Relaxed structures from a DFT study of acetylacetone (enol) adsorbed on 4H-SiC(0001), with one H on each top Si atom

They can include metastable forms and reference structures, such as a clean host or a free molecule. Learned potentials proposed many of the starting structures, and made any amorphous part.

A slab (C53H32O2Si48), relaxed in r2SCAN+rVV10 with the first 36 atoms held:
135
Lattice="10.6518 0 0 -5.3259 9.2248 0 0 0 32" pbc="T T F"
H 0 0 5
H 5.326 0 5
H 2.663 1.537 5
H 7.989 1.537 5
H 0 3.075 5
H 5.326 3.075 5
H -2.663 4.612 5
H 2.663 4.612 5
H 0 6.15 5
H 5.326 6.15 5
H -2.663 7.687 5
H 2.663 7.687 5
C 0 0 6.098
C 5.326 0 6.098
C 2.663 1.537 6.098
C 7.989 1.537 6.098
C 0 3.075 6.098
C 5.326 3.075 6.098
C -2.663 4.612 6.098
C 2.663 4.612 6.098
C 0 6.15 6.098
C 5.326 6.15 6.098
C -2.663 7.687 6.098
C 2.663 7.687 6.098
Si 3.551 0 6.729
Si 8.877 0 6.729
Si 0.888 1.537 6.729
Si 6.213 1.537 6.729
Si -1.775 3.075 6.729
Si 3.551 3.075 6.729
Si 0.888 4.612 6.729
Si 6.213 4.612 6.729
Si -1.775 6.15 6.729
Si 3.551 6.15 6.729
Si -4.438 7.687 6.729
Si 0.888 7.687 6.729
C 3.551 0 8.617
C 8.876 0 8.617
C 0.888 1.538 8.617
C 6.213 1.538 8.617
C -1.775 3.075 8.617
C 3.551 3.075 8.617
C 0.888 4.613 8.617
C 6.214 4.612 8.617
C -1.775 6.15 8.617
C 3.551 6.15 8.617
C -4.438 7.687 8.617
C 0.888 7.687 8.617
Si 0 0 9.246
Si 5.326 0 9.246
Si 2.663 1.538 9.246
Si 7.989 1.538 9.246
Si 0 3.075 9.246
Si 5.326 3.075 9.246
Si -2.663 4.613 9.246
Si 2.663 4.613 9.246
Si 0 6.15 9.246
Si 5.326 6.15 9.246
Si -2.663 7.687 9.246
Si 2.663 7.688 9.246
C 0 0.001 11.129
C 5.326 0 11.129
C 2.663 1.538 11.129
C 7.988 1.538 11.129
C 0 3.076 11.129
C 5.326 3.075 11.13
C -2.663 4.613 11.13
C 2.663 4.613 11.129
C 0 6.15 11.13
C 5.326 6.15 11.129
C -2.663 7.688 11.129
C 2.663 7.688 11.13
Si 1.775 0 11.763
Si 7.101 0.001 11.764
Si -0.888 1.538 11.763
Si 4.438 1.538 11.764
Si 1.775 3.076 11.763
Si 7.101 3.076 11.764
Si -0.888 4.613 11.765
Si 4.438 4.613 11.764
Si -3.55 6.15 11.764
Si 1.775 6.15 11.765
Si -0.888 7.688 11.765
Si 4.438 7.688 11.763
C 1.775 0.001 13.653
C 7.101 0.001 13.656
C -0.888 1.539 13.655
C 4.438 1.538 13.656
C 1.775 3.076 13.655
C 7.101 3.076 13.657
C -0.888 4.613 13.658
C 4.438 4.613 13.656
C -3.551 6.151 13.656
C 1.775 6.151 13.658
C -0.888 7.688 13.656
C 4.438 7.688 13.656
Si 0 0.002 14.269
Si 5.325 0 14.275
Si 2.662 1.538 14.269
Si 7.989 1.538 14.272
Si 0 3.076 14.272
Si 5.325 3.075 14.271
Si -2.664 4.614 14.276
Si 2.663 4.613 14.272
Si -0.002 6.152 14.278
Si 5.327 6.151 14.272
Si -2.664 7.689 14.276
Si 2.663 7.688 14.271
H 0 0.008 15.758
H 2.658 1.54 15.758
H 7.99 1.536 15.764
H 0.002 3.071 15.764
H 5.324 3.078 15.762
H -2.665 4.615 15.767
H 2.665 4.61 15.764
H 5.328 6.148 15.762
H -0.002 6.153 15.768
H -2.666 7.692 15.762
H 2.663 7.689 15.763
H 0.001 9.222 15.764
H 4.535 7.518 17.617
H 4.827 1.378 17.755
H 3.348 2.288 18.175
O -1.496 8.28 18.241
C 3.193 0.133 18.326
O -3.629 7.037 18.303
H -2.63 7.293 18.257
C 1.767 0.151 18.376
H 1.232 1.087 18.433
C 3.96 1.42 18.415
C -4.256 8.189 18.375
C 4.917 8.091 18.465
H 4.449 9.072 18.479
H 4.333 1.531 19.437
H 4.643 7.542 19.369

A slab (C53H32O2Si48), relaxed in r2SCAN+rVV10 with the first 36 atoms held:
135
Lattice="10.6518 0 0 -5.3259 9.2248 0 0 0 32" pbc="T T F"
H 0 0 5
H 5.326 0 5
H 2.663 1.537 5
H 7.989 1.537 5
H 0 3.075 5
H 5.326 3.075 5
H -2.663 4.612 5
H 2.663 4.612 5
H 0 6.15 5
H 5.326 6.15 5
H -2.663 7.687 5
H 2.663 7.687 5
C 0 0 6.098
C 5.326 0 6.098
C 2.663 1.537 6.098
C 7.989 1.537 6.098
C 0 3.075 6.098
C 5.326 3.075 6.098
C -2.663 4.612 6.098
C 2.663 4.612 6.098
C 0 6.15 6.098
C 5.326 6.15 6.098
C -2.663 7.687 6.098
C 2.663 7.687 6.098
Si 3.551 0 6.729
Si 8.877 0 6.729
Si 0.888 1.537 6.729
Si 6.213 1.537 6.729
Si -1.775 3.075 6.729
Si 3.551 3.075 6.729
Si 0.888 4.612 6.729
Si 6.213 4.612 6.729
Si -1.775 6.15 6.729
Si 3.551 6.15 6.729
Si -4.438 7.687 6.729
Si 0.888 7.687 6.729
C 3.551 0 8.617
C 8.877 0 8.617
C 0.888 1.537 8.617
C 6.214 1.537 8.617
C -1.775 3.075 8.617
C 3.551 3.075 8.617
C 0.888 4.612 8.617
C 6.214 4.612 8.617
C -1.775 6.15 8.617
C 3.551 6.15 8.617
C -4.438 7.687 8.617
C 0.888 7.687 8.617
Si 0 -0.001 9.246
Si 5.326 0 9.246
Si 2.663 1.537 9.246
Si 7.989 1.537 9.246
Si 0 3.075 9.245
Si 5.326 3.075 9.246
Si -2.663 4.612 9.246
Si 2.663 4.612 9.246
Si 0 6.15 9.246
Si 5.326 6.149 9.246
Si -2.663 7.687 9.246
Si 2.663 7.687 9.246
C 0 -0.001 11.129
C 5.326 0 11.13
C 2.664 1.537 11.129
C 7.989 1.537 11.128
C 0.001 3.075 11.129
C 5.326 3.075 11.13
C -2.663 4.612 11.129
C 2.664 4.612 11.13
C 0 6.15 11.13
C 5.326 6.149 11.13
C -2.662 7.687 11.129
C 2.663 7.687 11.129
Si 1.776 0 11.763
Si 7.101 0 11.764
Si -0.888 1.537 11.762
Si 4.439 1.537 11.765
Si 1.776 3.075 11.763
Si 7.101 3.074 11.764
Si -0.888 4.612 11.763
Si 4.439 4.612 11.765
Si -3.55 6.149 11.764
Si 1.776 6.149 11.764
Si -0.887 7.687 11.765
Si 4.438 7.687 11.763
C 1.776 -0.001 13.655
C 7.101 0 13.655
C -0.887 1.537 13.653
C 4.439 1.537 13.658
C 1.776 3.075 13.655
C 7.101 3.074 13.655
C -0.888 4.612 13.655
C 4.439 4.612 13.658
C -3.551 6.149 13.656
C 1.775 6.149 13.656
C -0.887 7.687 13.658
C 4.438 7.687 13.656
Si 0 0.001 14.269
Si 5.327 0 14.276
Si 2.663 1.537 14.272
Si 7.99 1.537 14.274
Si 0 3.074 14.268
Si 5.328 3.074 14.279
Si 2.663 4.612 14.272
Si 7.988 4.61 14.273
Si 0 6.149 14.272
Si 5.326 6.15 14.272
Si -2.663 7.686 14.272
Si 2.662 7.688 14.271
H 0.004 0.005 15.759
H 5.33 -0.001 15.767
H 2.658 1.537 15.764
H 7.993 1.536 15.76
H 0.003 3.07 15.759
H 5.33 3.074 15.768
H 2.66 4.613 15.764
H 7.985 4.61 15.762
H 0 6.147 15.764
H 5.327 6.152 15.764
H -2.666 7.686 15.764
H 2.657 7.688 15.761
H 4.168 7.736 17.621
H -0.101 4.189 17.994
H -1.708 4.973 17.99
H 7.406 1.324 18.207
O 7.63 2.822 18.203
O 7.729 0.348 18.259
C 8.877 2.864 18.321
C 9.037 0.443 18.364
C 9.659 1.67 18.383
C -1.094 4.196 18.442
H 0.083 1.724 18.467
C 4.424 8.37 18.473
H 5.502 8.506 18.511
H 4.091 7.846 19.372
H -0.975 4.432 19.504

A slab (C53H32O2Si48), relaxed in r2SCAN+rVV10 with the first 36 atoms held:
135
Lattice="10.6518 0 0 -5.3259 9.2248 0 0 0 32" pbc="T T F"
H 0 0 5
H 5.326 0 5
H 2.663 1.537 5
H 7.989 1.537 5
H 0 3.075 5
H 5.326 3.075 5
H -2.663 4.612 5
H 2.663 4.612 5
H 0 6.15 5
H 5.326 6.15 5
H -2.663 7.687 5
H 2.663 7.687 5
C 0 0 6.098
C 5.326 0 6.098
C 2.663 1.537 6.098
C 7.989 1.537 6.098
C 0 3.075 6.098
C 5.326 3.075 6.098
C -2.663 4.612 6.098
C 2.663 4.612 6.098
C 0 6.15 6.098
C 5.326 6.15 6.098
C -2.663 7.687 6.098
C 2.663 7.687 6.098
Si 3.551 0 6.729
Si 8.877 0 6.729
Si 0.888 1.537 6.729
Si 6.213 1.537 6.729
Si -1.775 3.075 6.729
Si 3.551 3.075 6.729
Si 0.888 4.612 6.729
Si 6.213 4.612 6.729
Si -1.775 6.15 6.729
Si 3.551 6.15 6.729
Si -4.438 7.687 6.729
Si 0.888 7.687 6.729
C 3.551 0 8.617
C 8.877 0 8.617
C 0.888 1.537 8.617
C 6.214 1.537 8.617
C -1.775 3.075 8.617
C 3.551 3.075 8.617
C 0.888 4.612 8.617
C 6.214 4.612 8.617
C -1.775 6.15 8.617
C 3.551 6.15 8.617
C -4.438 7.687 8.617
C 0.888 7.687 8.617
Si 0 0 9.246
Si 5.326 0 9.246
Si 2.663 1.537 9.246
Si 7.989 1.537 9.246
Si 0 3.075 9.246
Si 5.326 3.075 9.246
Si -2.663 4.612 9.246
Si 2.663 4.612 9.246
Si 0 6.15 9.245
Si 5.326 6.149 9.246
Si -2.663 7.687 9.246
Si 2.663 7.687 9.246
C 0 0 11.129
C 5.326 0 11.129
C 2.663 1.537 11.129
C 7.989 1.537 11.129
C 0 3.075 11.129
C 5.326 3.075 11.13
C -2.663 4.612 11.13
C 2.663 4.612 11.129
C 0 6.15 11.129
C 5.326 6.149 11.13
C -2.663 7.687 11.129
C 2.663 7.687 11.129
Si 1.776 0 11.764
Si 7.101 0 11.764
Si -0.888 1.537 11.763
Si 4.439 1.538 11.765
Si 1.776 3.075 11.764
Si 7.101 3.075 11.765
Si -0.888 4.612 11.763
Si 4.438 4.612 11.765
Si -3.551 6.149 11.765
Si 1.775 6.149 11.763
Si -0.888 7.687 11.763
Si 4.439 7.687 11.764
C 1.775 0 13.656
C 7.101 0 13.656
C -0.888 1.537 13.655
C 4.439 1.537 13.656
C 1.776 3.074 13.655
C 7.101 3.075 13.658
C -0.887 4.612 13.655
C 4.438 4.612 13.657
C -3.551 6.149 13.658
C 1.775 6.15 13.655
C -0.888 7.687 13.655
C 4.439 7.687 13.656
Si 0 0 14.271
Si 5.326 0 14.271
Si 2.664 1.538 14.274
Si 7.989 1.537 14.272
Si 0.001 3.074 14.269
Si 5.325 3.075 14.278
Si -2.662 4.612 14.273
Si 2.662 4.612 14.275
Si 0 6.15 14.269
Si 5.325 6.149 14.276
Si -2.663 7.688 14.272
Si 2.663 7.686 14.271
H 10.65 0.001 15.762
H 2.668 1.538 15.763
H 7.993 1.535 15.764
H -0.003 3.075 15.759
H 5.324 3.075 15.768
H -2.657 4.612 15.764
H 2.659 4.613 15.761
H -0.004 6.149 15.76
H 5.324 6.15 15.767
H -2.66 7.689 15.764
H 2.667 7.686 15.761
H 0 9.222 15.763
H 1.192 7.645 17.662
H 1.36 1.208 17.803
H -0.18 2.052 18.133
O 2.852 3.252 18.21
H 3.142 4.733 18.234
C 1.602 3.264 18.32
O 2.865 5.724 18.296
C 0.867 1.96 18.418
C 0.876 4.492 18.394
C 1.554 5.688 18.392
H -0.202 4.486 18.471
H -0.184 6.929 18.534
C 0.9 7.016 18.506
H 1.248 7.518 19.412
H 0.909 1.616 19.456

A slab (C53H32O2Si48), relaxed in r2SCAN+rVV10 with the first 36 atoms held:
135
Lattice="10.6518 0 0 -5.3259 9.2248 0 0 0 32" pbc="T T F"
H 0 0 5
H 5.326 0 5
H 2.663 1.537 5
H 7.989 1.537 5
H 0 3.075 5
H 5.326 3.075 5
H -2.663 4.612 5
H 2.663 4.612 5
H 0 6.15 5
H 5.326 6.15 5
H -2.663 7.687 5
H 2.663 7.687 5
C 0 0 6.098
C 5.326 0 6.098
C 2.663 1.537 6.098
C 7.989 1.537 6.098
C 0 3.075 6.098
C 5.326 3.075 6.098
C -2.663 4.612 6.098
C 2.663 4.612 6.098
C 0 6.15 6.098
C 5.326 6.15 6.098
C -2.663 7.687 6.098
C 2.663 7.687 6.098
Si 3.551 0 6.729
Si 8.877 0 6.729
Si 0.888 1.537 6.729
Si 6.213 1.537 6.729
Si -1.775 3.075 6.729
Si 3.551 3.075 6.729
Si 0.888 4.612 6.729
Si 6.213 4.612 6.729
Si -1.775 6.15 6.729
Si 3.551 6.15 6.729
Si -4.438 7.687 6.729
Si 0.888 7.687 6.729
C 3.551 0 8.617
C 8.877 0 8.617
C 0.888 1.537 8.617
C 6.213 1.537 8.617
C -1.775 3.075 8.617
C 3.551 3.075 8.617
C 0.888 4.612 8.617
C 6.214 4.612 8.617
C -1.775 6.149 8.617
C 3.55 6.15 8.617
C -4.438 7.687 8.617
C 0.888 7.687 8.617
Si 0 0 9.246
Si 5.326 -0.001 9.246
Si 2.663 1.537 9.246
Si 7.989 1.537 9.246
Si 0 3.075 9.246
Si 5.326 3.075 9.246
Si -2.663 4.612 9.246
Si 2.663 4.612 9.246
Si 0 6.149 9.246
Si 5.326 6.149 9.246
Si -2.663 7.687 9.246
Si 2.663 7.687 9.246
C 0 0 11.129
C 5.326 -0.001 11.13
C 2.663 1.537 11.129
C 7.989 1.537 11.129
C 0 3.075 11.129
C 5.326 3.074 11.129
C -2.663 4.612 11.129
C 2.663 4.612 11.129
C 0 6.149 11.129
C 5.326 6.149 11.129
C -2.663 7.687 11.129
C 2.662 7.687 11.13
Si 1.775 0 11.763
Si 7.101 -0.001 11.765
Si -0.888 1.537 11.763
Si 4.438 1.537 11.764
Si 1.775 3.075 11.763
Si 7.101 3.075 11.764
Si -0.888 4.612 11.765
Si 4.438 4.612 11.763
Si -3.551 6.149 11.763
Si 1.775 6.149 11.765
Si -0.888 7.687 11.765
Si 4.438 7.687 11.763
C 1.775 0 13.654
C 7.101 -0.001 13.658
C -0.888 1.537 13.656
C 4.438 1.537 13.656
C 1.775 3.075 13.655
C 7.101 3.074 13.656
C -0.887 4.612 13.657
C 4.438 4.611 13.655
C 1.775 6.149 13.657
C 7.101 6.149 13.654
C -0.888 7.686 13.656
C 4.438 7.687 13.655
Si 0 -0.001 14.269
Si 2.663 1.537 14.271
Si 7.988 1.537 14.272
Si -0.001 3.075 14.271
Si 5.326 3.074 14.271
Si -2.663 4.612 14.273
Si 2.662 4.612 14.271
Si 5.326 6.149 14.269
Si -0.001 6.15 14.28
Si -2.664 7.686 14.274
Si 2.663 7.686 14.272
Si -0.002 9.223 14.277
H 5.324 -0.001 15.767
H 2.666 1.54 15.761
H 7.99 1.539 15.764
H 0 3.072 15.763
H 5.325 3.074 15.762
H -2.66 4.614 15.761
H 2.664 4.609 15.763
H -0.001 6.149 15.768
H 5.322 6.154 15.76
H -2.671 7.687 15.759
H 2.666 7.686 15.764
H 5.323 9.221 15.76
H 1.223 1.386 17.666
H 5.864 4.838 17.794
O -2.05 6.377 18.149
H 7.457 4.151 18.219
H -1.884 7.887 18.154
O -2.245 8.846 18.228
C -3.288 6.284 18.32
C -4.113 7.447 18.422
C -3.543 8.697 18.384
C 1.026 0.741 18.525
C 6.732 4.928 18.45
H -0.045 0.565 18.607
H 5.47 7.349 18.553
H 1.374 1.277 19.412
H 6.374 4.79 19.475
